Relaxed surfaces of Ba3Nb5O15 (P4/mbm)

Miller indices refer to the conventional cell with roughly a = 12.8 Å, c = 4.0 Å. A slab's termination, or an adsorbate's site, needn't be the most stable one. Unless it was free, the lattice is the bulk crystal's, which may come from another functional.

A (111) slab with Cl added as an adsorbate (12 Ba, 1 Cl, 20 Nb and 60 O atoms), relaxed in RPBE with the first 52 atoms held:
93
Lattice="13.4481 0 0 1.2104 13.3935 0 0 0 23.6893" pbc="T T F"
O 3.802 1.246 6.497
O 9.015 10.522 6.49
O 1.381 2.472 6.938
O 9.636 2.597 6.871
O 9.806 7.937 6.956
O 7.139 12.628 6.955
Ba 8.444 0.462 7.643
Nb 7.663 10.867 7.582
Nb 5.442 13.336 7.591
O 11.842 12.639 7.832
O 6.371 4.152 7.858
Ba 11.482 10.064 7.888
Ba 3.821 3.773 7.975
O 10.504 5.23 8.004
O 6.145 9.767 7.988
O 4.224 11.904 7.987
O 12.251 3.37 8.089
Nb 0.227 2.159 8.235
Nb 9.452 6.764 8.234
Nb 10.219 3.25 8.418
O 2.689 6.019 8.468
O 13.56 8.806 8.465
O 13.17 0.374 8.718
O 7.665 6.476 8.789
Nb 4.278 10.049 9.003
O 4.64 0.732 9.236
O 8.476 11.252 9.236
O 4.378 8.149 9.305
O 2.391 10.324 9.305
O 10.347 1.466 9.35
O 8.51 3.476 9.35
Ba 13.074 5.802 9.362
Nb 6.907 4.649 9.525
Nb 12.581 13.157 9.525
O 1.146 2.663 9.804
O 5.156 5.572 9.822
O 10.085 7.599 9.804
O 13.343 11.331 9.822
Nb 3.355 6.632 10.096
Nb 14.236 9.441 10.096
O 6.014 2.921 10.336
O 10.78 12.423 10.336
O 1.633 7.636 10.36
O 11.027 3.932 10.595
Ba 6.955 8.389 10.595
O 4.908 10.629 10.595
Ba 2.862 12.868 10.595
O 6.974 0.228 10.829
O 2.593 4.943 10.853
O 12.485 8.834 10.853
Nb 5.252 1.232 11.093
Nb 9.029 11.816 11.093
O 3.419 2.152 11.229
O 9.793 9.913 11.221
O 12.076 0.237 11.479
Ba 8.755 2.017 11.598
O 7.603 5.093 11.603
Nb 10.82 8.351 11.727
Nb 1.977 3.318 11.768
O 7.315 10.911 11.861
O 5.375 13.016 11.865
O 11.707 6.406 11.969
O 13.545 4.286 12.168
Nb 11.595 4.448 12.222
O 4.054 7.067 12.171
O 1.282 10.077 12.154
O 8.804 7.682 12.638
O 1.091 1.463 12.691
Ba 0.803 6.858 12.793
Nb 5.617 11.282 12.755
Ba 12.315 11.382 12.842
O 5.602 1.824 12.878
Ba 5.171 4.56 12.873
O 9.648 12.085 12.878
Nb 12.657 1.224 12.983
Nb 8.531 5.84 13.071
O 11.425 2.645 13.158
O 5.686 9.215 13.197
O 3.549 11.541 13.178
O 2.714 3.635 13.432
O 11.177 8.993 13.426
O 10.057 4.8 13.466
Nb 4.332 7.954 13.838
Nb 2.184 10.299 13.828
O 2.391 8.332 14.042
Ba 8.605 10.03 14.047
Ba 3.453 0.966 14.06
O 12.296 0.121 14.311
O 6.288 11.915 14.291
O 7.376 5.6 14.387
O 4.806 6.579 14.823
O 14.293 10.891 14.799
Cl 4.021 9.851 15.784

A (111) slab with Cl added as an adsorbate (12 Ba, 1 Cl, 20 Nb and 60 O atoms), relaxed in RPBE with the first 52 atoms held:
93
Lattice="13.4481 0 0 1.2104 13.3935 0 0 0 23.6893" pbc="T T F"
O 3.802 1.246 6.497
O 9.015 10.522 6.49
O 1.381 2.472 6.938
O 9.636 2.597 6.871
O 9.806 7.937 6.956
O 7.139 12.628 6.955
Ba 8.444 0.462 7.643
Nb 7.663 10.867 7.582
Nb 5.442 13.336 7.591
O 11.842 12.639 7.832
O 6.371 4.152 7.858
Ba 11.482 10.064 7.888
Ba 3.821 3.773 7.975
O 10.504 5.23 8.004
O 6.145 9.767 7.988
O 4.224 11.904 7.987
O 12.251 3.37 8.089
Nb 0.227 2.159 8.235
Nb 9.452 6.764 8.234
Nb 10.219 3.25 8.418
O 2.689 6.019 8.468
O 13.56 8.806 8.465
O 13.17 0.374 8.718
O 7.665 6.476 8.789
Nb 4.278 10.049 9.003
O 4.64 0.732 9.236
O 8.476 11.252 9.236
O 4.378 8.149 9.305
O 2.391 10.324 9.305
O 10.347 1.466 9.35
O 8.51 3.476 9.35
Ba 13.074 5.802 9.362
Nb 6.907 4.649 9.525
Nb 12.581 13.157 9.525
O 1.146 2.663 9.804
O 5.156 5.572 9.822
O 10.085 7.599 9.804
O 13.343 11.331 9.822
Nb 3.355 6.632 10.096
Nb 14.236 9.441 10.096
O 6.014 2.921 10.336
O 10.78 12.423 10.336
O 1.633 7.636 10.36
O 11.027 3.932 10.595
Ba 6.955 8.389 10.595
O 4.908 10.629 10.595
Ba 2.862 12.868 10.595
O 6.974 0.228 10.829
O 2.593 4.943 10.853
O 12.485 8.834 10.853
Nb 5.252 1.232 11.093
Nb 9.029 11.816 11.093
O 3.426 2.172 11.231
O 9.78 9.912 11.226
O 11.965 0.358 11.502
Ba 8.745 2.016 11.605
O 7.45 5.283 11.563
Nb 1.965 3.338 11.744
Nb 10.803 8.367 11.758
O 7.316 10.911 11.866
O 5.376 13.017 11.862
O 13.552 4.393 12.004
O 11.591 6.406 12.144
Nb 11.589 4.449 12.22
O 4.038 7.079 12.167
O 1.273 10.076 12.16
O 1.121 1.384 12.652
O 8.875 7.674 12.694
Ba 0.737 6.937 12.793
Nb 5.613 11.284 12.755
Ba 12.317 11.418 12.848
O 5.607 1.825 12.876
Ba 5.124 4.568 12.859
O 9.648 12.093 12.878
Nb 12.702 1.245 13.013
Nb 8.486 5.823 13.036
O 9.805 4.474 13.2
O 5.692 9.214 13.199
O 3.549 11.528 13.174
O 11.763 2.83 13.403
O 2.647 3.629 13.435
O 11.202 9.055 13.427
Nb 4.328 7.961 13.834
Nb 2.178 10.298 13.837
Ba 3.46 0.978 14.057
O 2.385 8.336 14.052
Ba 8.595 10.044 14.061
O 12.329 0.115 14.317
O 6.281 11.922 14.29
O 7.373 5.578 14.383
O 4.807 6.582 14.81
O 14.287 10.888 14.81
Cl 4.02 9.854 15.788

A (111) slab with Cl added as an adsorbate (12 Ba, 1 Cl, 20 Nb and 60 O atoms), relaxed in RPBE with the first 52 atoms held:
93
Lattice="13.4481 0 0 1.2104 13.3935 0 0 0 23.6893" pbc="T T F"
O 3.802 1.246 6.497
O 9.015 10.522 6.49
O 1.381 2.472 6.938
O 9.636 2.597 6.871
O 9.806 7.937 6.956
O 7.139 12.628 6.955
Ba 8.444 0.462 7.643
Nb 7.663 10.867 7.582
Nb 5.442 13.336 7.591
O 11.842 12.639 7.832
O 6.371 4.152 7.858
Ba 11.482 10.064 7.888
Ba 3.821 3.773 7.975
O 10.504 5.23 8.004
O 6.145 9.767 7.988
O 4.224 11.904 7.987
O 12.251 3.37 8.089
Nb 0.227 2.159 8.235
Nb 9.452 6.764 8.234
Nb 10.219 3.25 8.418
O 2.689 6.019 8.468
O 13.56 8.806 8.465
O 13.17 0.374 8.718
O 7.665 6.476 8.789
Nb 4.278 10.049 9.003
O 4.64 0.732 9.236
O 8.476 11.252 9.236
O 4.378 8.149 9.305
O 2.391 10.324 9.305
O 10.347 1.466 9.35
O 8.51 3.476 9.35
Ba 13.074 5.802 9.362
Nb 6.907 4.649 9.525
Nb 12.581 13.157 9.525
O 1.146 2.663 9.804
O 5.156 5.572 9.822
O 10.085 7.599 9.804
O 13.343 11.331 9.822
Nb 3.355 6.632 10.096
Nb 14.236 9.441 10.096
O 6.014 2.921 10.336
O 10.78 12.423 10.336
O 1.633 7.636 10.36
O 11.027 3.932 10.595
Ba 6.955 8.389 10.595
O 4.908 10.629 10.595
Ba 2.862 12.868 10.595
O 6.974 0.228 10.829
O 2.593 4.943 10.853
O 12.485 8.834 10.853
Nb 5.252 1.232 11.093
Nb 9.029 11.816 11.093
O 9.771 9.91 11.225
O 3.42 2.206 11.305
O 11.972 0.286 11.485
O 7.62 5.088 11.548
Ba 8.779 2.006 11.593
Nb 1.896 3.308 11.711
Nb 10.838 8.341 11.73
O 5.385 13.036 11.795
O 11.562 6.416 11.992
O 1.335 10.274 12.042
O 7.237 10.74 12.075
O 13.508 4.362 12.168
Nb 11.547 4.496 12.228
O 4.872 7.182 12.245
O 1.015 1.501 12.641
Ba 5.147 4.412 12.706
O 8.739 7.665 12.696
Ba 12.361 11.34 12.773
Nb 5.577 11.396 12.806
O 5.608 1.788 12.879
O 9.635 12.102 12.865
Nb 12.609 1.204 13.006
Nb 8.43 5.822 13.076
O 3.437 11.995 13.115
O 11.486 2.691 13.254
O 11.145 9.031 13.43
O 2.504 3.708 13.461
O 9.941 4.745 13.46
O 4.604 9.771 13.453
Nb 2.503 10.335 13.525
O 2.588 8.267 13.871
Ba 3.345 0.978 14.039
Ba 1.372 5.979 13.962
Nb 4.436 7.715 13.953
Ba 8.725 10.01 14.122
O 12.285 0.016 14.289
O 7.142 5.522 14.275
O 6.151 12.086 14.358
O 3.907 6.109 14.65
O 1.506 10.72 14.913
Cl 6.141 8.334 15.648

A (111) slab with C added as an adsorbate (12 Ba, 1 C, 20 Nb and 60 O atoms), relaxed in RPBE with the first 52 atoms held:
93
Lattice="13.4481 0 0 1.2104 13.3935 0 0 0 23.6893" pbc="T T F"
O 3.802 1.246 6.497
O 9.015 10.522 6.49
O 1.381 2.472 6.938
O 9.636 2.597 6.871
O 9.806 7.937 6.956
O 7.139 12.628 6.955
Ba 8.444 0.462 7.643
Nb 7.663 10.867 7.582
Nb 5.442 13.336 7.591
O 11.842 12.639 7.832
O 6.371 4.152 7.858
Ba 11.482 10.064 7.888
Ba 3.821 3.773 7.975
O 10.504 5.23 8.004
O 6.145 9.767 7.988
O 4.224 11.904 7.987
O 12.251 3.37 8.089
Nb 0.227 2.159 8.235
Nb 9.452 6.764 8.234
Nb 10.219 3.25 8.418
O 2.689 6.019 8.468
O 13.56 8.806 8.465
O 13.17 0.374 8.718
O 7.665 6.476 8.789
Nb 4.278 10.049 9.003
O 4.64 0.732 9.236
O 8.476 11.252 9.236
O 4.378 8.149 9.305
O 2.391 10.324 9.305
O 10.347 1.466 9.35
O 8.51 3.476 9.35
Ba 13.074 5.802 9.362
Nb 6.907 4.649 9.525
Nb 12.581 13.157 9.525
O 1.146 2.663 9.804
O 5.156 5.572 9.822
O 10.085 7.599 9.804
O 13.343 11.331 9.822
Nb 3.355 6.632 10.096
Nb 14.236 9.441 10.096
O 6.014 2.921 10.336
O 10.78 12.423 10.336
O 1.633 7.636 10.36
O 11.027 3.932 10.595
Ba 6.955 8.389 10.595
O 4.908 10.629 10.595
Ba 2.862 12.868 10.595
O 6.974 0.228 10.829
O 2.593 4.943 10.853
O 12.485 8.834 10.853
Nb 5.252 1.232 11.093
Nb 9.029 11.816 11.093
O 3.414 2.169 11.181
O 9.835 9.905 11.282
O 11.879 0.433 11.491
Ba 8.769 2.043 11.608
O 7.499 5.181 11.58
Nb 1.965 3.352 11.71
Nb 10.798 8.298 11.727
O 13.582 4.36 11.89
O 7.343 10.872 11.851
O 5.381 13.022 11.893
O 4.271 7.121 12.017
O 1.217 10.14 12.091
Nb 11.682 4.391 12.227
O 11.608 6.338 12.157
O 1.096 1.47 12.458
O 8.917 7.592 12.648
Ba 12.184 11.38 12.631
O 5.568 1.835 12.863
Ba 5.128 4.594 12.945
Nb 5.674 11.337 12.87
O 9.619 12.112 12.868
Nb 12.75 1.095 13.011
Nb 8.561 5.73 13.026
O 9.856 4.345 13.199
O 2.666 3.566 13.417
O 11.287 8.907 13.422
O 5.862 9.29 13.421
O 3.777 11.398 13.445
O 12.012 2.804 13.477
Ba 13.854 7.789 13.45
Nb 4.416 8.007 13.678
Nb 1.839 10.846 13.837
Ba 3.309 1.019 14.019
Ba 8.607 10.002 14.042
C 14.471 12.698 14.023
O 2.766 8.707 14.12
O 7.441 5.539 14.378
O 6.457 11.966 14.35
O 13.213 13.266 14.411
O 4.749 6.634 14.765
O 14.026 10.01 14.85

A (111) slab with C added as an adsorbate (12 Ba, 1 C, 20 Nb and 60 O atoms), relaxed in RPBE with the first 52 atoms held:
93
Lattice="13.4481 0 0 1.2104 13.3935 0 0 0 23.6893" pbc="T T F"
O 3.802 1.246 6.497
O 9.015 10.522 6.49
O 1.381 2.472 6.938
O 9.636 2.597 6.871
O 9.806 7.937 6.956
O 7.139 12.628 6.955
Ba 8.444 0.462 7.643
Nb 7.663 10.867 7.582
Nb 5.442 13.336 7.591
O 11.842 12.639 7.832
O 6.371 4.152 7.858
Ba 11.482 10.064 7.888
Ba 3.821 3.773 7.975
O 10.504 5.23 8.004
O 6.145 9.767 7.988
O 4.224 11.904 7.987
O 12.251 3.37 8.089
Nb 0.227 2.159 8.235
Nb 9.452 6.764 8.234
Nb 10.219 3.25 8.418
O 2.689 6.019 8.468
O 13.56 8.806 8.465
O 13.17 0.374 8.718
O 7.665 6.476 8.789
Nb 4.278 10.049 9.003
O 4.64 0.732 9.236
O 8.476 11.252 9.236
O 4.378 8.149 9.305
O 2.391 10.324 9.305
O 10.347 1.466 9.35
O 8.51 3.476 9.35
Ba 13.074 5.802 9.362
Nb 6.907 4.649 9.525
Nb 12.581 13.157 9.525
O 1.146 2.663 9.804
O 5.156 5.572 9.822
O 10.085 7.599 9.804
O 13.343 11.331 9.822
Nb 3.355 6.632 10.096
Nb 14.236 9.441 10.096
O 6.014 2.921 10.336
O 10.78 12.423 10.336
O 1.633 7.636 10.36
O 11.027 3.932 10.595
Ba 6.955 8.389 10.595
O 4.908 10.629 10.595
Ba 2.862 12.868 10.595
O 6.974 0.228 10.829
O 2.593 4.943 10.853
O 12.485 8.834 10.853
Nb 5.252 1.232 11.093
Nb 9.029 11.816 11.093
O 3.399 2.123 11.218
O 9.901 9.902 11.293
O 12.023 0.317 11.466
Ba 8.633 2.113 11.643
O 7.521 5.053 11.638
Nb 10.83 8.29 11.701
Nb 1.99 3.348 11.754
O 7.422 10.836 11.776
O 4.313 7.218 11.974
O 1.274 10.597 12
O 5.28 12.969 11.987
O 13.558 4.198 12.061
O 11.715 6.347 12.102
Nb 11.646 4.383 12.227
O 8.927 7.571 12.588
O 1.114 1.38 12.697
Ba 12.163 11.4 12.709
O 5.638 1.818 12.847
Nb 5.756 11.239 12.826
O 9.636 12.102 12.87
Nb 12.71 1.133 13.021
Ba 5.034 4.885 13.035
Nb 8.504 5.777 13.068
O 6.136 9.093 13.088
O 11.636 2.656 13.344
O 2.726 3.601 13.434
O 9.951 4.604 13.383
O 2.236 8.32 13.504
O 11.259 8.827 13.461
Nb 4.338 8.374 13.552
Nb 1.911 10.238 13.72
C 4.021 10.526 13.808
Ba 8.575 9.936 14.029
Ba 3.5 0.99 14.092
Ba 13.398 7.455 14.107
O 13.609 13.251 14.236
O 3.236 11.655 14.264
O 6.555 11.914 14.306
O 7.338 5.674 14.411
O 4.568 7.176 14.845
O 13.883 9.896 14.792

A (111) slab with C added as an adsorbate (12 Ba, 1 C, 20 Nb and 60 O atoms), relaxed in RPBE with the first 52 atoms held:
93
Lattice="13.4481 0 0 1.2104 13.3935 0 0 0 23.6893" pbc="T T F"
O 3.802 1.246 6.497
O 9.015 10.522 6.49
O 1.381 2.472 6.938
O 9.636 2.597 6.871
O 9.806 7.937 6.956
O 7.139 12.628 6.955
Ba 8.444 0.462 7.643
Nb 7.663 10.867 7.582
Nb 5.442 13.336 7.591
O 11.842 12.639 7.832
O 6.371 4.152 7.858
Ba 11.482 10.064 7.888
Ba 3.821 3.773 7.975
O 10.504 5.23 8.004
O 6.145 9.767 7.988
O 4.224 11.904 7.987
O 12.251 3.37 8.089
Nb 0.227 2.159 8.235
Nb 9.452 6.764 8.234
Nb 10.219 3.25 8.418
O 2.689 6.019 8.468
O 13.56 8.806 8.465
O 13.17 0.374 8.718
O 7.665 6.476 8.789
Nb 4.278 10.049 9.003
O 4.64 0.732 9.236
O 8.476 11.252 9.236
O 4.378 8.149 9.305
O 2.391 10.324 9.305
O 10.347 1.466 9.35
O 8.51 3.476 9.35
Ba 13.074 5.802 9.362
Nb 6.907 4.649 9.525
Nb 12.581 13.157 9.525
O 1.146 2.663 9.804
O 5.156 5.572 9.822
O 10.085 7.599 9.804
O 13.343 11.331 9.822
Nb 3.355 6.632 10.096
Nb 14.236 9.441 10.096
O 6.014 2.921 10.336
O 10.78 12.423 10.336
O 1.633 7.636 10.36
O 11.027 3.932 10.595
Ba 6.955 8.389 10.595
O 4.908 10.629 10.595
Ba 2.862 12.868 10.595
O 6.974 0.228 10.829
O 2.593 4.943 10.853
O 12.485 8.834 10.853
Nb 5.252 1.232 11.093
Nb 9.029 11.816 11.093
O 9.789 9.901 11.177
O 3.417 2.21 11.286
O 12.001 0.281 11.491
Ba 8.794 2.035 11.608
O 7.67 5.002 11.585
Nb 1.907 3.317 11.732
Nb 10.839 8.349 11.704
O 5.347 13.046 11.846
O 11.685 6.432 11.878
O 7.321 10.906 11.892
O 1.345 10.299 12.004
O 4.082 6.995 12.112
O 13.479 4.286 12.17
Nb 11.546 4.545 12.227
O 8.896 7.638 12.447
O 1.021 1.511 12.649
Ba 5.112 4.429 12.642
O 5.613 1.793 12.868
Nb 5.674 11.335 12.865
Ba 12.34 11.381 12.928
O 9.653 12.051 12.865
Nb 12.578 1.304 12.971
Nb 8.377 5.894 13.056
O 11.308 2.701 13.155
O 2.563 3.745 13.425
O 11.113 9.025 13.414
O 3.634 11.713 13.397
O 10.028 5.02 13.517
Ba 1.681 6.407 13.465
O 5.559 9.452 13.454
Nb 2.238 10.382 13.67
Nb 4.845 7.563 13.849
Ba 3.41 0.977 14.044
C 6.62 6.591 14.039
Ba 8.629 9.877 14.009
O 2.794 8.684 14.129
O 12.269 0.197 14.31
O 6.346 12.078 14.347
O 7.078 5.304 14.464
O 14.345 10.84 14.752
O 3.901 6.394 14.875

A (111) slab with CO added as an adsorbate (12 Ba, 1 C, 20 Nb and 61 O atoms), relaxed in RPBE with the first 52 atoms held:
94
Lattice="13.4481 0 0 1.2104 13.3935 0 0 0 23.6893" pbc="T T F"
O 3.802 1.246 6.497
O 9.015 10.522 6.49
O 1.381 2.472 6.938
O 9.636 2.597 6.871
O 9.806 7.937 6.956
O 7.139 12.628 6.955
Ba 8.444 0.462 7.643
Nb 7.663 10.867 7.582
Nb 5.442 13.336 7.591
O 11.842 12.639 7.832
O 6.371 4.152 7.858
Ba 11.482 10.064 7.888
Ba 3.821 3.773 7.975
O 10.504 5.23 8.004
O 6.145 9.767 7.988
O 4.224 11.904 7.987
O 12.251 3.37 8.089
Nb 0.227 2.159 8.235
Nb 9.452 6.764 8.234
Nb 10.219 3.25 8.418
O 2.689 6.019 8.468
O 13.56 8.806 8.465
O 13.17 0.374 8.718
O 7.665 6.476 8.789
Nb 4.278 10.049 9.003
O 4.64 0.732 9.236
O 8.476 11.252 9.236
O 4.378 8.149 9.305
O 2.391 10.324 9.305
O 10.347 1.466 9.35
O 8.51 3.476 9.35
Ba 13.074 5.802 9.362
Nb 6.907 4.649 9.525
Nb 12.581 13.157 9.525
O 1.146 2.663 9.804
O 5.156 5.572 9.822
O 10.085 7.599 9.804
O 13.343 11.331 9.822
Nb 3.355 6.632 10.096
Nb 14.236 9.441 10.096
O 6.014 2.921 10.336
O 10.78 12.423 10.336
O 1.633 7.636 10.36
O 11.027 3.932 10.595
Ba 6.955 8.389 10.595
O 4.908 10.629 10.595
Ba 2.862 12.868 10.595
O 6.974 0.228 10.829
O 2.593 4.943 10.853
O 12.485 8.834 10.853
Nb 5.252 1.232 11.093
Nb 9.029 11.816 11.093
O 3.424 2.173 11.182
O 9.836 9.906 11.274
O 12.052 0.352 11.418
Ba 8.704 2.075 11.627
O 7.554 5.1 11.602
Nb 1.995 3.353 11.74
Nb 10.796 8.285 11.702
O 7.341 10.895 11.844
O 5.428 13.054 11.84
O 4.171 7.132 12.046
O 13.565 4.202 12.063
O 11.652 6.314 12.053
O 1.165 10.109 12.09
Nb 11.65 4.362 12.238
O 1.157 1.41 12.578
O 8.861 7.614 12.617
Ba 12.228 11.329 12.561
Nb 5.571 11.331 12.789
O 5.623 1.854 12.864
O 9.637 12.111 12.87
Nb 12.813 1.057 12.975
Ba 5.126 4.64 12.955
Nb 8.548 5.77 13.054
O 3.657 11.518 13.122
O 9.947 4.516 13.35
Ba 13.837 7.832 13.331
O 11.696 2.532 13.361
O 2.725 3.564 13.426
O 11.263 8.856 13.41
O 5.777 9.306 13.369
Nb 4.314 8.067 13.686
O 14.079 12.885 13.948
Ba 8.56 10.047 14.019
Ba 3.505 0.986 14.112
O 2.676 8.832 14.149
Nb 1.816 10.802 14.067
O 6.284 11.971 14.314
O 7.387 5.604 14.38
O 4.651 6.71 14.783
O 13.779 10.173 14.864
C 2.819 11.693 15.711
O 3.426 12.378 16.462

A (100) slab (6 Ba, 10 Nb and 30 O atoms), relaxed in r2SCAN with the first 18 atoms held:
46
Lattice="3.9867 0 0 0 12.6424 0 0 0 29.2101" pbc="T T F"
O 1.993 1.769 12.312
Nb 1.993 9.948 12.42
O 0 10.004 12.43
O 1.993 11.775 13.214
O 1.993 6.232 13.423
Ba 0 4.187 13.578
O 0 0.985 14.082
Nb 1.993 0.976 14.139
O 1.993 9.098 14.221
O 1.993 2.777 14.989
O 0 7.307 15.128
Nb 1.993 7.297 15.071
Ba 0 10.509 15.632
O 1.993 12.553 15.787
O 1.993 5.454 15.996
Nb 1.993 3.626 16.79
O 0 3.683 16.78
O 1.993 8.091 16.898
O 1.993 9.936 8.027
O 0 11.815 8.707
Nb 1.993 11.563 8.793
Ba 0 8.424 9.324
O 1.993 6.613 9.433
O 1.993 1.013 9.532
Nb 1.993 2.593 10.594
O 0 2.674 10.558
O 1.993 10.997 10.571
Nb 1.993 6.334 11.24
O 1.993 8.392 11.333
O 1.993 4.387 11.391
O 0 6.395 11.387
Ba 0 12.631 11.444
O 0 0.074 17.823
Ba 0 6.31 17.766
O 1.993 10.708 17.819
O 1.993 2.071 17.877
Nb 1.993 0.013 17.971
O 1.993 4.676 18.64
Nb 1.993 8.915 18.617
O 0 8.995 18.653
O 1.993 7.334 19.678
O 1.993 0.292 19.777
Ba 0 2.103 19.886
Nb 1.993 5.242 20.417
O 0 5.494 20.504
O 1.993 3.615 21.184

A (211) slab (24 Ba, 40 Nb and 120 O atoms), relaxed in r2SCAN with the first 69 atoms held:
184
Lattice="13.2561 0 0 -2.3979 14.7531 0 0 0 28.9773" pbc="T T F"
Nb -1.937 13.961 12.154
O 9.659 0.462 12.346
Nb 1.832 7.839 12.346
Ba 8.46 7.839 12.346
Ba -0.802 10.317 12.325
O 2.173 12.128 12.33
O 1.492 3.55 12.361
Ba 4.467 5.361 12.367
Nb 5.601 1.716 12.537
Nb 5.291 9.237 12.777
O 7.033 10.2 12.839
Nb 8.792 11.279 12.838
O 3.72 8.069 12.902
O 10.509 12.287 12.864
Ba 5.226 13.056 12.896
O 9.145 3.152 12.978
O -0.194 13.565 13.034
O -0.816 5.029 13.062
O 2.321 14.746 13.249
O 1.917 6.157 13.389
O 7.172 1.059 13.511
O 7.52 5.426 13.452
O 10.976 7.403 13.534
O 13.172 0.189 13.803
Ba 2.432 1.442 13.975
Nb 9.06 1.442 13.975
Nb 0.901 4.58 13.964
O 6.173 7.801 13.966
O 1.233 8.819 13.975
O 9.548 9.836 13.984
Nb 1.564 13.057 13.986
O 4.947 2.696 14.147
O 10.947 1.825 14.439
O 4.745 10.234 14.416
O 8.201 12.212 14.498
O 0.548 11.481 14.561
O 0.145 2.891 14.701
O 2.66 4.073 14.916
O 3.281 12.608 14.888
O -1.254 9.568 15.048
O 6.577 14.486 14.972
Ba 10.495 4.581 15.054
O 5.213 5.351 15.086
Nb 6.93 6.358 15.112
O 8.688 7.437 15.111
Nb 10.431 8.4 15.173
Nb 12.518 1.168 15.413
O 8.46 2.422 15.604
O 0.293 5.51 15.619
Ba 3.268 7.321 15.625
Nb 0.633 9.799 15.604
Ba 7.261 9.799 15.604
Ba 11.255 12.276 15.583
O 0.974 14.088 15.589
Nb 4.402 3.676 15.795
Nb 4.092 11.197 16.036
O 5.834 12.16 16.098
Nb 7.593 13.239 16.096
O 9.31 14.246 16.122
Ba 6.425 0.263 16.154
O 7.946 5.112 16.236
O 2.521 10.029 16.16
O 1.005 0.771 16.292
O 11.241 6.989 16.32
O 3.52 1.953 16.507
O 0.718 8.117 16.647
O 6.321 7.385 16.71
O 5.973 3.019 16.769
O 9.777 9.363 16.792
O -1.084 12.868 7.629
O 3.492 14.564 7.938
O 10.968 3.58 7.997
O 7.058 5.911 8.206
O 10.698 8.283 8.174
O 6.088 8.679 8.199
O 8.053 1.637 8.371
O 1.161 5.581 8.402
Ba 9.519 6.11 8.355
O 8.788 10.508 8.467
Ba 0.09 0.225 8.668
Nb -0.653 4.35 8.805
O 4.478 6.375 8.795
Nb 9.585 2.488 8.922
Ba -0.165 8.019 9.103
O 3.656 10.475 9.11
Nb -0.667 11.914 9.075
O 8.885 13.517 9.135
O 2.588 1.322 9.246
Ba 6.09 3.615 9.154
Nb 2.83 5.707 9.281
Nb 6.387 7.322 9.274
Nb 9.75 9.375 9.407
Ba 6.329 10.915 9.413
Nb 4.471 14.546 9.374
O 0.571 3.07 9.542
O -1.528 10.316 9.524
O 1.138 11.72 9.548
O 8.306 8.004 9.654
O 6.281 13.879 9.668
O 10.621 1.344 9.861
O 11.963 5.657 9.904
O 8.79 3.725 10.008
O 3.373 4.068 9.969
O 3.774 12.968 10.248
O -1.234 13.087 10.416
Nb 2.178 2.459 10.609
Nb 2.884 11.028 10.592
Nb 7.991 14.075 10.584
O 6.11 0.948 10.68
Ba 1.376 14.202 10.681
O 6.977 5.628 10.836
O 2.477 6.702 10.76
O 10.881 7.931 10.864
O 5.855 8.219 11.091
O 1.818 9.462 11.152
O 9.423 10.242 11.264
O 9.791 14.621 11.256
O 1.28 0.928 11.486
O 7.733 12.49 11.631
O 3.848 2.078 11.669
O 4.502 10.655 11.674
O 9.813 5.54 11.831
O 0.024 7.492 11.765
O 6.476 3.301 11.877
Nb 8.119 4.506 11.895
Nb 11.522 6.523 11.912
Ba 12.002 2.419 12.052
O 11.983 2.209 16.998
Nb 2.814 0.194 17.223
Ba 1.221 3.386 17.201
Nb 7.899 3.357 17.213
Nb -0.254 6.481 17.158
O 4.894 9.74 17.179
O 0.071 10.759 17.206
O 8.372 11.837 17.169
O 3.747 4.494 17.456
O 3.612 12.311 17.639
O 9.73 3.85 17.701
O -0.626 13.491 17.812
O 6.822 14.12 17.77
O 12.337 4.851 18
O 1.492 5.993 18.009
Ba 9.037 6.849 18.089
O 10.822 11.628 18.102
O 2.101 14.66 18.096
O 7.699 1.825 18.312
O 4.05 7.263 18.336
Nb 5.773 8.534 18.441
O 7.422 9.543 18.39
Nb 9.263 10.58 18.46
Nb 11.195 3.117 18.779
O 7.227 4.404 18.888
O -0.905 7.439 18.94
O 2.404 1.321 18.973
Nb -0.544 11.871 19.002
Ba 4.997 2.377 19.09
Ba 2.409 9.546 19.141
Nb 3.07 5.858 19.152
Nb 3.089 13.08 19.23
Ba 9.791 14.011 19.208
Nb 8.692 0.273 19.278
O 10.189 1.55 19.313
O 1.317 12.36 19.412
O -0.356 2.209 19.625
O 6.831 7.196 19.587
O 4.357 14.545 19.575
O 9.908 9.033 19.668
Nb 11.76 8.882 19.893
O 4.983 9.299 19.891
O 8.755 11.6 19.886
O 1.954 4.065 19.964
O -0.16 10.15 20.112
O 11.049 4.178 20.215
O 4.57 4.962 20.16
Nb 6.416 5.465 20.212
Nb 1.418 2.274 20.276
O -1.44 12.705 20.285
O 2.248 6.884 20.394
O 3.809 11.907 20.399
O 6.938 13.966 20.584
Ba -0.139 5.59 20.725
Ba 6.339 11.367 20.697
O 7.129 5.123 21.749
O 1.63 1.764 21.923
